Relaxed structures: P63/mmc Dy(0001) on C2/m TaTe2(20-1)

6 cells of Dy(0001) on 2 of TaTe2(20-1), with [1-210] along [010]; the film is strained by +2.9% and +1.4% in the plane and −1.4% along its normal. The learned potential PET-MAD placed the film on the substrate, for up to three pairs of terminations. DFT then relaxed up to 6 Å on each side of the interface, with the rest of the substrate held and the rest of the film rigid, and the same atoms of each slab alone.

The interface (Dy30Ta12Te24), relaxed in r2SCAN+rVV10:
66
Lattice="-7.3418 0 0 1.8355 -9.6761 0 0 0 38.4" pbc="T T F"
Te -3.679 -4.197 7.204
Te -0.008 -4.197 7.204
Te -5.514 -1.117 7.162
Te -1.843 -1.117 7.162
Te -5.516 -7.528 7.663
Te -1.846 -7.528 7.663
Ta -5.516 -3.215 9.13
Ta -1.845 -3.215 9.13
Ta -3.675 -0.436 9.076
Ta -0.004 -0.436 9.076
Ta -3.679 -5.979 9.191
Ta -0.008 -5.979 9.191
Te -3.682 -8.559 10.57
Te -0.011 -8.559 10.57
Te -3.677 -2.242 11.047
Te -0.006 -2.242 11.047
Te -5.513 -5.295 11.104
Te -1.842 -5.295 11.104
Te -1.896 -7.541 13.94
Te -0.043 -4.29 14.027
Te -5.559 -1.045 13.955
Te -5.633 -7.475 14.504
Te -3.785 -4.241 14.542
Te -1.951 -1.024 14.523
Ta -2.275 -9.439 15.939
Ta -0.47 -6.253 15.935
Ta -5.929 -2.946 15.941
Ta -3.412 -6.631 16.036
Ta -7.078 -0.145 16.041
Ta -1.584 -3.383 16.063
Te -0.083 -8.564 17.645
Te -5.597 -5.331 17.632
Te -3.751 -2.096 17.657
Te -3.801 -8.522 18.042
Te -1.974 -5.305 18.035
Te -0.125 -2.06 18.04
Dy -0.033 -6.452 20.034
Dy -5.537 -3.232 20.035
Dy -3.701 0 20.048
Dy 1.684 -9.598 20.197
Dy -3.83 -6.372 20.186
Dy -1.983 -3.151 20.18
Dy -5.608 -7.482 22.905
Dy -1.916 -7.504 22.855
Dy -3.767 -4.257 22.903
Dy -0.077 -4.281 22.853
Dy -5.585 -1.057 22.857
Dy -1.934 -1.035 22.905
Dy -1.918 -9.658 25.615
Dy 1.753 -9.658 25.615
Dy -3.754 -6.433 25.615
Dy -0.083 -6.433 25.615
Dy -5.589 -3.208 25.615
Dy -1.918 -3.208 25.615
Dy -5.59 -7.519 28.433
Dy -1.919 -7.519 28.433
Dy -3.754 -4.294 28.433
Dy -0.084 -4.294 28.433
Dy -5.59 -1.068 28.433
Dy -1.919 -1.068 28.433
Dy -1.918 -9.644 31.134
Dy 1.753 -9.644 31.134
Dy -3.753 -6.419 31.134
Dy -0.082 -6.419 31.134
Dy -5.589 -3.194 31.134
Dy -1.918 -3.194 31.134

The strained slab of P63/mmc Dy(0001) alone (Dy30), relaxed in r2SCAN+rVV10:
30
Lattice="-7.3418 0 0 1.8355 -9.6761 0 0 0 25.6" pbc="T T F"
Dy -1.926 -9.626 7.344
Dy 1.742 -9.624 7.347
Dy -3.764 -6.399 7.348
Dy -0.09 -6.401 7.344
Dy -5.597 -3.176 7.344
Dy -1.929 -3.174 7.347
Dy -5.601 -7.474 10.025
Dy -1.929 -7.475 10.023
Dy -3.766 -4.249 10.025
Dy -0.094 -4.25 10.023
Dy -5.6 -1.024 10.023
Dy -1.93 -1.024 10.025
Dy -1.921 -9.61 12.809
Dy 1.75 -9.61 12.809
Dy -3.756 -6.385 12.809
Dy -0.086 -6.385 12.809
Dy -5.592 -3.16 12.809
Dy -1.921 -3.16 12.809
Dy -5.593 -7.471 15.627
Dy -1.922 -7.471 15.627
Dy -3.757 -4.246 15.627
Dy -0.086 -4.246 15.627
Dy -5.593 -1.02 15.627
Dy -1.922 -1.02 15.627
Dy -1.921 -9.596 18.328
Dy 1.75 -9.596 18.328
Dy -3.756 -6.371 18.328
Dy -0.085 -6.371 18.328
Dy -5.592 -3.146 18.328
Dy -1.921 -3.146 18.328
